Relaxed surfaces of LiVSi2N4 (P63/mmc)

Miller indices refer to the conventional cell with roughly a = 2.9 Å, c = 19.0 Å. A slab's termination, or an adsorbate's site, needn't be the most stable one. Unless it was free, the lattice is the bulk crystal's, which may come from another functional.

A (0001) slab (4 Li, 16 N, 8 Si and 4 V atoms), relaxed in r2SCAN+rVV10:
32
Lattice="2.8639 0 0 0 4.9604 0 0 0 34.9064" pbc="T T F"
Li 0 4.888 7.392
N 1.432 0.796 8.841
N 0 3.337 8.901
Si 0 1.669 9.505
Si 1.432 4.121 9.588
N 0 1.645 11.172
N 1.432 4.144 11.234
V 0 0.003 12.382
V 1.432 2.479 12.361
N 0 1.659 13.543
N 1.432 4.13 13.56
Si 0 1.656 15.173
Si 1.432 4.135 15.186
N 1.432 0.831 15.927
N 0 3.306 15.935
Li 1.432 2.477 17.449
Li 0 0.003 17.457
N 0 1.649 18.979
N 1.432 4.134 18.971
Si 1.432 0.825 19.734
Si 0 3.306 19.72
N 0 3.31 21.347
N 1.432 0.821 21.363
V 0 0.001 22.545
V 1.432 2.477 22.524
N 1.432 0.835 23.734
N 0 3.297 23.672
Si 0 3.319 25.319
Si 1.432 0.811 25.401
N 1.432 4.104 26.006
N 0 1.685 26.066
Li 1.432 2.553 27.514
